Relaxed structures: amorphous SiO2/HfO2 with an oxide layer of 75% Gd and 25% Nb

Each slab has the added oxide between SiO2 below and HfO2 above. Learned potentials melted, quenched and relaxed it. DFT then relaxed only its middle, for up to 12 steps.

A slab (Gd6Hf24Nb2O110Si24), relaxed in r2SCAN:
166
Lattice="10.5 0 0 0 10.5 0 0 0 29" pbc="T T F"
O 4.976 3.59 5.088
O 7.311 4.863 5.14
O 5.118 6.359 5.148
O 6.064 8.851 5.2
O 5.819 0.955 5.289
O 8.28 0.032 5.421
O 8.697 2.614 5.394
O 0.345 1.408 5.467
O 3.318 1.573 5.566
Si 5.746 4.946 5.604
Si 4.845 2.131 5.84
O 3.46 8.271 5.803
Si 6.719 10.214 5.825
O 9.864 5.05 5.898
Si 5.002 7.804 5.878
Si 9.296 1.217 5.97
Si 8.514 4.124 5.952
Si 1.825 1.175 6.144
O 1.703 10.051 6.15
O 1.164 7.209 6.355
Si 2.095 8.552 6.63
Si 0.31 5.913 6.929
O 5.679 4.941 7.237
O 1.847 2.175 7.432
O 5.481 2.404 7.35
O 7.958 3.794 7.449
O 5.318 7.782 7.478
O 6.62 9.999 7.462
O 9.252 0.925 7.6
O 1.253 4.799 7.662
Si 6.4 3.652 7.921
O 9.771 6.56 7.955
O 2.117 8.838 8.229
Si 1.799 3.466 8.411
Si 5.643 9.071 8.411
O 8.858 8.914 8.629
O 4.357 10.012 8.729
Si 9.033 0.029 8.913
O 3.191 3.966 9.166
Si 9.444 7.494 9.236
Si 2.846 9.816 9.306
O 2.404 0.847 9.54
O 6.481 3.449 9.476
O 0.796 2.904 9.588
O 10.408 0.288 9.733
O 7.802 0.603 9.803
O 5.968 8.347 9.826
Si 1.016 1.403 10.166
O 8.434 6.616 10.168
O 0.21 7.767 10.202
O 4.415 6.164 10.304
Si 3.665 4.696 10.584
O 2.426 9.104 10.699
Si 5.299 7.381 10.951
Si 6.373 3.483 11.055
Si 7.568 0.704 11.416
O 4.846 3.856 11.387
Si 1.117 8.412 11.372
O 7.498 4.51 11.581
O 2.444 4.755 11.582
Si 7.883 6.075 11.586
O 1.058 1.373 11.779
O 6.683 2.066 11.796
O 6.515 6.862 11.904
O 6.818 9.946 11.984
O 9.001 0.925 12.109
O 4.443 8.177 12.081
O 0.248 9.428 12.299
O 1.686 7.262 12.366
Si 10.47 0.491 12.622
O 8.92 6.309 12.814
O 10.023 3.525 13.063
Gd 1.113 5.094 13.196
Nb 3.295 7.738 13.595
Gd 6.451 9.38 13.964
O 0.013 0.924 14.185
O 2.622 9.28 14.17
Si 8.951 6.795 14.395
O 4.997 0.419 14.498
Gd 5.951 2.364 14.506
O 2.623 6.189 14.599
O 8.369 8.293 14.588
Nb 9.881 2.701 14.678
O 0.023 6.52 14.721
O 4.904 7.5 14.791
O 7.619 0.694 14.856
O 8.08 3.459 14.961
O 4.634 4.042 15.027
O 0.932 3.69 15.271
O 8.028 6.036 15.52
Hf 4.481 5.722 15.949
Gd 3.65 10.11 16.024
O 2.641 1.427 16.076
Hf 1.21 6.549 16.45
O 2.483 8.074 16.696
Hf 7.769 0.867 16.783
O 6.332 2.333 16.84
Hf 2.373 3.167 16.794
Hf 8.014 4.403 16.827
O 9.253 2.294 16.904
O 2.766 5.186 16.857
Gd 7.978 8.007 16.886
O 6.098 9.801 16.985
O 10.049 7.371 17.203
O 6.025 4.979 17.291
O 9.041 9.903 17.365
O 9.928 4.775 17.459
O 4.715 6.995 17.701
O 3.885 2.832 18.156
O 1.26 2.659 18.321
O 7.952 6.235 18.39
O 3.546 9.876 18.455
O 1.535 6.652 18.641
Hf 3.135 7.849 18.592
O 7.819 3.506 18.724
Hf 5.838 2.907 18.753
O 7.337 0.724 18.931
Hf 9.798 2.954 18.904
Hf 9.995 6.374 19.02
Hf 5.721 9.883 18.964
Hf 6.081 6.348 19.101
O 7.295 8.587 19.128
Hf 8.955 9.908 19.366
Gd 2.765 1.475 19.517
O 10.131 1.079 19.75
O 5.025 1.222 19.779
O 5.387 4.642 19.803
O 4.919 8.065 19.825
O 10.063 8.265 19.808
O 10.299 4.593 19.899
O 3.61 2.892 21.442
O 8.861 2.888 21.441
O 3.612 6.385 21.437
O 8.86 6.39 21.437
O 3.61 9.901 21.434
O 8.858 9.9 21.433
O 0.885 2.89 21.64
O 6.136 2.887 21.631
O 0.883 6.387 21.634
O 6.134 6.383 21.638
O 0.883 9.892 21.631
O 6.132 9.886 21.634
Hf 5.017 1.137 21.923
Hf 10.267 1.14 21.925
Hf 5.017 4.633 21.928
Hf 10.269 4.637 21.929
Hf 5.023 8.135 21.924
Hf 10.27 8.14 21.921
Hf 2.354 2.888 23.028
Hf 7.601 2.884 23.023
Hf 2.355 6.387 23.02
Hf 7.605 6.384 23.022
Hf 2.354 9.892 23.018
Hf 7.605 9.889 23.02
O 3.643 1.14 23.396
O 6.45 1.137 23.449
O 8.892 1.137 23.398
O 3.645 4.639 23.4
O 8.893 4.639 23.397
O 1.208 8.14 23.443
O 3.647 8.141 23.39
O 6.458 8.135 23.449
O 8.897 8.141 23.39
O 1.201 1.137 23.452
O 1.204 4.641 23.455
O 6.453 4.633 23.453

A slab (Gd6Hf24Nb2O110Si24), relaxed in r2SCAN:
166
Lattice="10.5 0 0 0 10.5 0 0 0 30" pbc="T T F"
O 4.485 0.013 5.082
O 4.401 7.62 5.144
O 4.502 2.638 5.628
O 2.312 8.982 5.722
Si 3.951 9.093 5.681
O 3.802 5.15 5.824
Si 5.057 1.201 6.079
O 6.688 1.162 6.244
Si 4.222 6.594 6.425
O 2.048 3.235 6.456
Si 3.596 3.694 6.472
O 0.42 6.954 6.859
Si 1.615 8.083 6.931
O 8.996 0.065 7.131
O 10.227 4.294 7.081
O 4.698 9.013 7.144
O 5.656 6.439 7.167
O 2.917 7.122 7.34
O 8.428 6.353 7.357
Si 7.608 0.792 7.56
O 4.47 0.941 7.596
Si 0.862 3.185 7.556
Si 9.959 5.845 7.598
O 0.477 1.61 7.739
O 0.916 9.347 7.732
Si 10.395 0.1 7.993
O 4.059 3.789 8.02
Si 6.963 6.134 8.059
Si 5.059 10.08 8.292
O 8.03 2.126 8.431
O 6.933 4.547 8.35
O 6.671 10.283 8.459
O 1.39 3.783 8.983
Si 5.441 3.894 9.017
O 10.167 5.821 9.187
O 6.843 7.104 9.316
O 10.14 0.153 9.608
O 5.952 2.499 9.727
O 4.448 9.847 9.752
Si 7.54 2.21 9.984
Si 0.803 4.967 9.958
O 1.956 6.047 10.228
O 8.717 8.676 10.313
O 4.984 4.692 10.369
O 7.803 0.765 10.735
O 4.073 7.508 10.722
Si 7.509 7.649 10.666
Si 9.057 10.193 10.694
O 8.304 3.322 10.863
Si 4.76 8.933 11.062
O 6.389 8.742 11.221
O 0.16 4.461 11.336
Si 2.799 6.74 11.383
O 7.896 6.522 11.686
Si 9.45 3.624 12.009
Si 4.754 4.583 11.984
O 3.446 5.538 12.283
O 9.543 10.187 12.261
O 10.191 2.22 12.399
O 4.407 3.066 12.52
O 2.151 7.705 12.469
O 4.354 9.497 12.5
O 5.804 5.289 12.95
Si 9.7 0.978 13.311
O 8.811 4.303 13.331
Gd 6.936 9.78 13.418
Gd 2.067 9.58 13.575
Hf 7.656 6.121 13.664
O 6.441 7.748 13.782
O 8.27 1.343 13.944
Si 3.563 2.657 13.863
O 9.281 7.208 13.939
O 3.076 1.135 14.001
Gd 4.379 7.087 13.982
O 2.468 3.807 14.077
O 0.336 0.521 14.363
O 3.504 8.964 15.099
O 5.949 0.058 15.203
O 4.51 2.738 15.261
O 6.719 4.321 15.277
O 8.297 9.428 15.281
O 2.739 6.245 15.383
O 0.798 8.7 15.396
Gd 8.698 3.16 15.452
O 0.389 3.117 15.555
Nb 1.525 4.623 15.579
O 7.679 6.608 15.849
Hf 9.549 7.655 15.793
O 10.427 5.724 15.98
Si 5.759 3.339 16.099
Gd 4.002 0.52 16.181
O 5.067 7.106 16.193
Hf 0.377 10.452 16.401
O 9.067 1.16 16.647
O 6.75 2.148 16.626
Nb 7.295 10.48 16.578
Hf 3.02 7.792 16.76
Si 6.527 7.09 16.893
O 2.312 9.837 17.245
O 1.981 4.303 17.394
O 7.084 8.559 17.437
O 9.758 9.257 17.435
O 5.177 3.916 17.552
O 5.407 0.022 17.841
O 8.782 4.076 17.782
O 1.489 6.919 17.751
O 0.71 1.063 18.125
O 3.324 1.754 18.103
Hf 10.389 5.515 18.123
O 9.155 6.98 18.082
O 6.486 6.201 18.299
O 4.037 7.847 18.536
O 7.747 0.161 18.567
Hf 6.955 4.043 18.691
Hf 9.379 1.43 18.755
Hf 3.363 3.582 18.77
Hf 8.638 8.733 19.056
Hf 2.368 0.217 19.196
Hf 5.974 0.228 19.734
O 6.621 2.231 19.677
O 3.962 5.472 19.839
Gd 2.33 7.174 19.769
O 9.604 2.919 19.966
O 0.297 6.011 19.963
O 9.586 10.399 20.01
O 1.861 3.943 20.073
Hf 5.47 6.831 20.088
O 6.825 8.825 20.248
O 1.49 9.157 20.166
O 6.524 4.717 20.409
O 4.066 0.254 20.523
O 4.227 2.993 20.581
O 1.627 1.313 20.666
O 9.372 8.031 20.902
Hf 0.497 2.929 21.343
O 4.067 7.804 21.314
Hf 3.222 4.562 21.644
Hf 5.96 2.933 21.663
Hf 0.065 9.891 21.734
O 6.532 6.765 21.828
O 6.712 0.844 21.917
Hf 0.092 6.464 21.871
O 2.168 6.215 22.062
Hf 3.071 1.124 22.297
O 10.261 4.548 22.343
O 10.219 1.38 22.44
Hf 7.933 8.167 22.378
O 2.319 3.052 22.469
O 7.741 3.255 22.635
O 4.953 4.676 22.571
O 1.786 10.179 22.601
O 0.699 8.09 22.849
Hf 2.79 8.247 22.852
O 8.876 9.846 22.996
O 4.787 1.866 23.121
O 8.997 6.589 23.085
Hf 5.827 10.431 23.534
Hf 8.509 1.504 23.555
Hf 5.594 6.389 23.594
O 3.907 9.98 23.553
O 6.393 8.459 23.705
Hf 8.633 4.631 23.77
O 3.84 7.12 24.096
O 6.979 5.39 24.568
O 7.067 0.812 24.725
O 9.232 2.976 24.674

A slab (Gd6Hf24Nb2O110Si24), relaxed in r2SCAN:
166
Lattice="10.5 0 0 0 10.5 0 0 0 29" pbc="T T F"
O 0.985 2.749 5.047
O 1.237 5.369 5.174
O 4.037 5.784 5.245
O 2.121 0.061 5.421
O 10.129 0.573 5.422
O 2.299 7.861 5.399
O 9.185 4.072 5.63
Si 0.334 4.105 5.745
O 6.572 4.59 5.733
Si 2.515 6.272 5.722
O 8.583 8.67 5.727
Si 1.067 1.28 5.756
O 7.373 2.01 5.809
O 6.233 7.219 5.793
Si 5.492 5.781 6.059
Si 7.741 3.559 6.261
Si 1.964 9.177 6.296
Si 9.562 9.841 6.335
O 6.373 9.893 6.266
Si 7.108 8.425 6.426
Si 7.122 0.737 6.824
O 0.416 9.106 6.846
O 1.441 1.63 7.325
O 0.587 4.054 7.345
O 2.531 6.176 7.34
O 8.574 0.166 7.351
O 5.068 5.57 7.619
O 2.905 9.26 7.622
O 7.752 3.458 7.917
O 3.155 3.699 7.89
O 7.347 8.009 7.985
O 6.284 1.317 8.081
Si 1.657 3.068 8.062
Si 3.575 5.255 8.174
Si 7.186 2.354 9.007
Si 2.75 9.055 9.189
Si 6.956 8.217 9.532
O 1.414 3.016 9.655
O 3.5 5.628 9.746
O 4.15 8.357 9.723
O 8.303 1.5 9.8
O 1.865 7.783 9.791
O 6.564 9.697 9.946
O 2.274 10.403 9.925
O 6.288 6.85 10.148
O 6.281 3.091 10.177
Si 3.274 7.09 10.351
O 8.282 8.024 10.667
O 8.31 5.338 11.07
Gd 8.092 10.431 11.196
Si 1.322 3.082 11.283
Si 7.446 6.691 11.315
Si 2.285 0.383 11.473
O 10.464 3.908 11.625
O 1.087 1.447 11.679
O 3.747 0.993 11.774
Si 6.538 2.799 11.758
O 6.29 1.13 11.941
O 3.374 7.137 11.96
O 8.134 2.857 12.113
O 2.522 3.662 12.136
Si 8.979 4.248 12.058
O 2.112 9.517 12.444
Si 4.984 0.438 12.7
O 4.74 9.324 12.718
O 5.777 3.717 12.829
O 6.854 6.863 12.773
Si 3.384 8.465 12.889
O 8.764 4.918 13.54
O 9.071 8.574 13.811
Gd 3.837 3.269 13.899
O 4.891 1.221 14.072
O 6.843 10.018 14.166
O 2.375 1.607 14.27
Gd 0.651 8.728 14.348
O 0.184 3.192 14.409
O 2.922 8.027 14.355
Gd 6.43 5.651 14.485
O 10.434 0.491 14.692
Si 7.799 8.882 14.745
Si 0.959 1.809 14.825
O 4.256 5.343 14.883
O 0.551 6.096 14.925
Nb 9.829 4.718 15.193
O 7.206 7.628 15.633
Gd 5.973 0.89 15.928
O 7.939 4.723 15.947
Gd 2.615 6.344 15.883
O 8.046 1.956 15.995
O 4.634 2.696 16.194
O 8.352 9.684 16.195
O 1.106 8.277 16.332
Nb 9.508 0.832 16.48
O 0.786 1.888 16.462
O 10.13 4.258 17.06
Hf 7.803 3.512 17.587
O 2.613 4.471 17.706
O 5.856 9.774 17.664
Hf 7.724 8.367 17.794
O 10.195 10.14 17.823
O 6.063 4.505 17.889
O 6.354 1.981 18.032
O 2.858 7.129 18.012
O 9.443 2.042 18.131
Hf 4.431 3.168 18.101
O 6.089 7.234 18.116
O 9.546 7.433 18.077
O 2.779 9.651 18.11
O 2.701 1.982 18.224
Hf 1.017 3.136 18.227
Hf 1.016 8.548 18.288
Hf 4.437 8.53 18.537
O 8.19 4.687 19.193
O 7.963 9.853 19.18
Hf 6.254 0.625 19.536
O 0.793 4.714 19.51
Hf 2.662 5.728 19.497
Hf 6.168 5.765 19.509
Hf 2.705 0.537 19.602
Hf 9.651 0.594 19.631
Hf 9.638 6.035 19.572
O 4.353 4.665 19.662
O 4.54 1.906 19.936
O 0.975 7.188 19.934
O 0.936 9.922 19.871
O 4.528 9.898 19.938
O 0.85 1.957 19.962
O 4.429 7.139 20.049
O 7.867 7.088 20.034
O 7.923 1.721 20.139
O 2.671 0.719 21.666
O 6.18 0.723 21.664
O 9.681 0.722 21.659
O 2.669 5.971 21.668
O 6.178 5.976 21.664
O 9.676 5.976 21.67
O 2.674 3.244 21.866
O 6.177 3.247 21.856
O 9.675 3.25 21.857
O 2.684 8.496 21.863
O 6.183 8.499 21.854
O 9.686 8.497 21.862
Hf 0.923 2.129 22.149
Hf 7.928 2.131 22.145
Hf 4.433 7.383 22.149
Hf 4.426 2.132 22.151
Hf 0.933 7.38 22.156
Hf 7.933 7.383 22.15
Hf 6.178 4.717 23.245
Hf 6.186 9.965 23.246
Hf 9.686 9.968 23.247
Hf 2.675 4.715 23.251
Hf 9.675 4.715 23.251
Hf 2.684 9.965 23.251
O 0.927 0.754 23.62
O 4.429 0.756 23.619
O 7.937 0.756 23.614
O 0.927 6.004 23.628
O 4.425 6.007 23.617
O 7.924 6.008 23.623
O 0.921 3.563 23.678
O 4.429 3.567 23.676
O 7.925 3.566 23.674
O 0.937 8.812 23.683
O 4.439 8.815 23.678
O 7.932 8.816 23.675

A slab (Gd6Hf24Nb2O110Si24), relaxed in r2SCAN:
166
Lattice="10.5 0 0 0 10.5 0 0 0 29" pbc="T T F"
O 5.09 1.649 5.108
O 2.459 2.173 5.123
O 3.092 10.142 5.09
O 7.808 2.2 5.372
O 2.63 7.328 5.397
Si 3.602 1.123 5.593
O 6.095 4.151 5.634
O 10.441 2.784 5.687
Si 6.279 2.517 5.824
O 2.141 4.635 5.781
O 0.182 6.115 5.843
O 9.418 0.23 5.851
Si 3.26 8.761 5.94
Si 1.507 3.139 6.02
Si 9.194 1.832 6.149
Si 1.749 6.162 6.173
O 4.846 8.746 6.164
O 8.343 5.433 6.28
O 9.32 8.074 6.407
Si 6.777 5.261 6.624
O 6.265 6.781 6.58
O 7.219 9.412 6.702
Si 9.443 6.507 6.779
Si 8.832 9.543 6.803
Si 6.088 8.315 7.07
O 3.617 1.126 7.224
O 6.202 2.205 7.423
O 2.619 8.9 7.418
O 1.699 2.822 7.615
O 8.988 1.961 7.774
O 1.749 6.509 7.78
O 6.53 4.688 8.124
Si 3.077 2.262 8.251
O 9.324 9.931 8.302
O 4.138 3.494 8.351
O 9.465 6.393 8.41
Si 5.746 3.326 8.501
Si 2.61 7.685 8.493
O 5.972 8.357 8.703
O 3.969 6.852 8.806
Si 9.314 0.899 8.994
O 2.85 1.544 9.638
O 0.209 1.176 9.78
Si 5.049 7.596 9.786
O 6.129 2.898 9.986
Si 9.288 6.3 9.999
O 2.006 8.136 9.97
O 8.123 0.83 10.095
O 8.023 5.348 10.416
Si 1.593 1.265 10.612
O 8.838 7.77 10.598
O 0.066 5.744 10.729
O 5.673 6.463 10.733
O 4.348 8.791 10.681
Si 2.8 8.976 11.153
O 2.029 10.368 11.307
Si 6.896 5.718 11.492
Si 5.885 2.872 11.561
O 2.744 4.967 11.588
Si 7.896 0.531 11.655
O 1.647 2.48 11.67
O 4.337 2.778 11.949
Si 2.859 3.486 12.148
O 7.594 9.48 12.111
O 6.723 1.592 12.157
O 6.521 4.27 12.206
Si 8.466 8.056 12.162
Gd 1.238 6.358 12.344
O 9.278 0.853 12.438
O 7.413 6.806 12.622
O 2.648 8.273 12.649
O 9.765 7.979 13.089
O 2.641 3.557 13.77
O 3.706 10.387 14.101
Si 3.282 8.866 14.167
O 0.477 5.757 14.32
Nb 9.34 0.836 14.366
O 4.688 8.115 14.487
O 9.681 2.657 14.724
O 5.377 4.76 14.793
O 7.585 0.995 14.967
Gd 7.191 3.434 14.969
O 10.262 9.955 15.093
O 5.314 2.209 15.276
Nb 3.933 3.548 15.291
Gd 0.062 7.695 15.3
O 2.193 8.464 15.301
Gd 0.852 3.912 15.385
Gd 6.14 6.846 15.429
Gd 5.537 10.438 15.354
O 7.915 5.354 15.703
O 2.501 2.21 15.838
O 2.811 5.114 15.833
O 7.202 8.78 15.811
O 4.043 10.475 17.247
O 9.301 7.226 17.268
O 6.81 3.469 17.401
O 9.28 3.471 17.446
O 4.074 3.598 17.411
O 1.456 7.078 17.444
O 4.069 7.085 17.386
O 9.17 0.127 17.511
O 6.673 0.232 17.544
O 1.524 0.019 17.585
O 1.465 3.703 17.593
O 6.745 6.935 17.612
Hf 2.751 1.708 17.72
Hf 8.094 5.303 17.709
Hf 2.758 8.793 17.663
Hf 7.971 8.896 17.67
Hf 2.831 5.392 17.812
Hf 8.089 1.801 17.985
Hf 0.123 0.044 19.019
Hf 5.326 0.041 19.012
Hf 5.452 3.562 18.985
Hf 0.131 7.129 18.995
Hf 5.351 7.077 19.037
O 4.29 1.789 19.125
Hf 0.136 3.59 19.055
O 9.559 5.381 19.114
O 4.312 5.304 19.233
O 4.209 8.825 19.179
O 9.505 8.821 19.213
O 1.528 1.847 19.414
O 9.523 1.817 19.365
O 6.834 5.188 19.432
O 1.56 8.764 19.419
O 6.755 8.841 19.38
O 6.798 1.872 19.508
O 1.549 5.381 19.478
O 0.401 0.068 21.102
O 5.651 0.063 21.113
O 0.397 3.563 21.102
O 5.646 3.558 21.116
O 0.399 7.065 21.104
O 5.648 7.054 21.115
O 2.93 0.062 21.297
O 8.179 0.061 21.307
O 2.926 3.567 21.3
O 8.173 3.558 21.315
O 2.928 7.065 21.299
O 8.177 7.06 21.31
Hf 1.813 1.814 21.581
Hf 7.062 1.808 21.602
Hf 1.812 5.315 21.583
Hf 7.062 5.309 21.602
Hf 1.813 8.815 21.584
Hf 7.065 8.81 21.597
Hf 4.397 0.061 22.694
Hf 9.654 0.062 22.692
Hf 4.395 3.562 22.696
Hf 9.654 3.559 22.694
Hf 4.395 7.061 22.696
Hf 9.652 7.061 22.694
O 0.449 1.814 23.059
O 3.25 1.813 23.11
O 5.692 1.808 23.074
O 8.507 1.808 23.127
O 0.448 5.312 23.06
O 3.25 5.315 23.115
O 5.693 5.307 23.074
O 8.508 5.312 23.124
O 0.447 8.816 23.058
O 3.249 8.813 23.118
O 5.691 8.811 23.065
O 8.506 8.812 23.124

A slab (Gd6Hf24Nb2O110Si24), relaxed in r2SCAN:
166
Lattice="10.5 0 0 0 10.5 0 0 0 30" pbc="T T F"
O 4.387 8.602 5.484
O 2.157 7.042 5.624
O 7.006 9.18 5.649
O 1.742 9.541 5.702
O 4.971 0.527 5.894
O 9.665 8.575 5.912
Si 2.89 8.423 6.06
Si 5.517 9.542 6.201
O 5.868 2.868 6.339
O 10.315 5.756 6.304
O 10.125 0.453 6.432
O 2.182 4.626 6.364
O 7.888 6.806 6.408
O 8.047 4.34 6.508
Si 8.16 8.385 6.483
Si 0.329 9.527 6.522
O 3.144 2.26 6.647
Si 1.388 6 6.601
Si 4.702 1.822 6.806
O 0.4 2.81 6.822
Si 8.85 5.644 6.973
Si 1.938 3.24 7.127
Si 7.188 3.207 7.23
Si 9.874 1.693 7.404
O 8.286 2.009 7.386
O 3.113 8.473 7.677
O 5.635 9.435 7.814
O 1.496 6.551 8.133
O 8.072 8.752 8.077
O 0.643 9.047 8.059
O 4.987 1.571 8.398
O 8.966 5.626 8.596
Si 1.843 8.073 8.601
O 1.97 3.516 8.711
O 6.578 3.609 8.7
O 10.328 1.296 8.888
Si 6.776 9.222 8.941
Si 5.475 2.7 9.475
O 7.166 0.021 9.831
O 4.143 3.426 9.973
O 6.325 8.146 10.04
Si 2.576 3.061 10.144
Si 9.166 6.055 10.132
O 9.928 7.499 10.112
O 2.152 7.987 10.167
Si 0.435 1.068 10.347
O 2.022 1.512 10.348
O 6.109 2.127 10.82
O 0.066 10.044 10.761
O 7.725 6.243 10.91
O 10.003 5.055 11.09
Si 6.712 0.714 11.243
Si 9.996 8.633 11.273
O 10.2 2.026 11.39
Si 7.15 7.682 11.36
O 2.214 3.863 11.485
Si 2.182 7.753 11.774
O 8.429 8.643 11.794
O 5.555 10.312 11.942
O 7.934 0.979 12.236
O 3.396 8.73 12.203
O 0.678 8.158 12.338
O 2.494 6.288 12.39
O 5.965 7.786 12.517
Si 9.163 1.951 12.636
Si 9.726 4.823 12.707
Si 4.874 9.096 12.729
O 8.777 3.517 12.86
Si 2.274 4.719 12.853
O 0.723 4.529 13.447
O 9.093 6.118 13.384
O 9.877 1.381 13.941
O 5.832 2.466 13.947
O 3.346 4.288 13.991
O 4.751 9.215 14.321
Gd 5.939 7.262 14.887
O 7.732 8.349 15.032
Nb 4.962 3.405 15.124
Gd 9.51 7.176 15.189
O 6.188 5.142 15.345
Gd 0.159 2.501 15.501
O 9.26 4.146 15.732
O 9.972 9.251 15.824
O 1.712 0.804 16.058
O 4.066 2.079 16.118
Gd 3.9 10.116 16.297
Gd 7.81 10.046 16.534
Hf 7.72 4.655 16.703
O 5.465 8.033 16.793
O 2.108 8.704 16.767
O 5.847 0.331 16.884
O 9.482 1.194 16.899
O 6.226 3.213 16.88
O 8.499 6.534 17.047
Nb 0.721 9.99 16.968
Hf 5.455 1.821 18.135
O 3.618 0.742 18.402
O 8.249 3.81 18.47
O 0.599 3.263 18.608
O 0.314 6.141 18.586
O 0.153 8.74 18.595
O 7.605 8.913 18.559
O 0.69 0.707 18.651
O 7.466 1.222 18.682
O 3.888 3.25 18.725
Hf 5.706 7.68 18.711
O 4 8.803 18.705
Hf 9.326 2.024 18.837
Gd 2.267 7.34 18.804
O 4.394 6.166 19
Hf 9.124 7.229 19.021
Hf 2.233 2.066 19.126
O 7.14 6.284 19.253
O 5.576 0.734 20.108
Hf 0.48 4.752 20.114
Hf 3.929 4.617 20.18
Hf 7.655 4.613 20.248
Hf 3.926 10.069 20.217
Hf 7.394 10.195 20.179
O 9.258 0.622 20.325
O 2.207 5.75 20.32
Hf 0.444 9.912 20.282
O 9.28 5.863 20.512
O 2.226 0.684 20.591
O 5.806 3.787 20.599
O 2.142 8.64 20.627
O 5.798 8.694 20.604
O 2.222 3.34 20.699
O 9.284 3.296 20.666
O 9.225 8.591 20.678
O 0.488 4.561 22.32
O 3.988 4.561 22.321
O 7.49 4.558 22.32
O 0.496 9.812 22.316
O 3.995 9.807 22.316
O 7.489 9.81 22.319
O 0.489 2.035 22.514
O 3.991 2.033 22.507
O 7.487 2.033 22.511
O 0.485 7.284 22.515
O 3.989 7.282 22.517
O 7.493 7.28 22.508
Hf 2.24 3.151 22.8
Hf 5.738 3.152 22.802
Hf 9.237 3.15 22.802
Hf 2.238 8.398 22.799
Hf 5.742 8.398 22.801
Hf 9.238 8.4 22.799
Hf 0.49 0.563 23.9
Hf 3.992 0.563 23.898
Hf 7.488 0.565 23.902
Hf 0.484 5.813 23.905
Hf 3.986 5.812 23.907
Hf 7.489 5.814 23.904
O 2.243 1.709 24.323
O 5.737 1.713 24.33
O 9.237 1.713 24.329
O 2.236 4.517 24.276
O 5.736 4.52 24.277
O 9.237 4.52 24.275
O 2.233 6.959 24.329
O 5.742 6.961 24.328
O 9.235 6.965 24.335
O 2.243 9.767 24.271
O 5.743 9.77 24.273
O 9.243 9.773 24.267
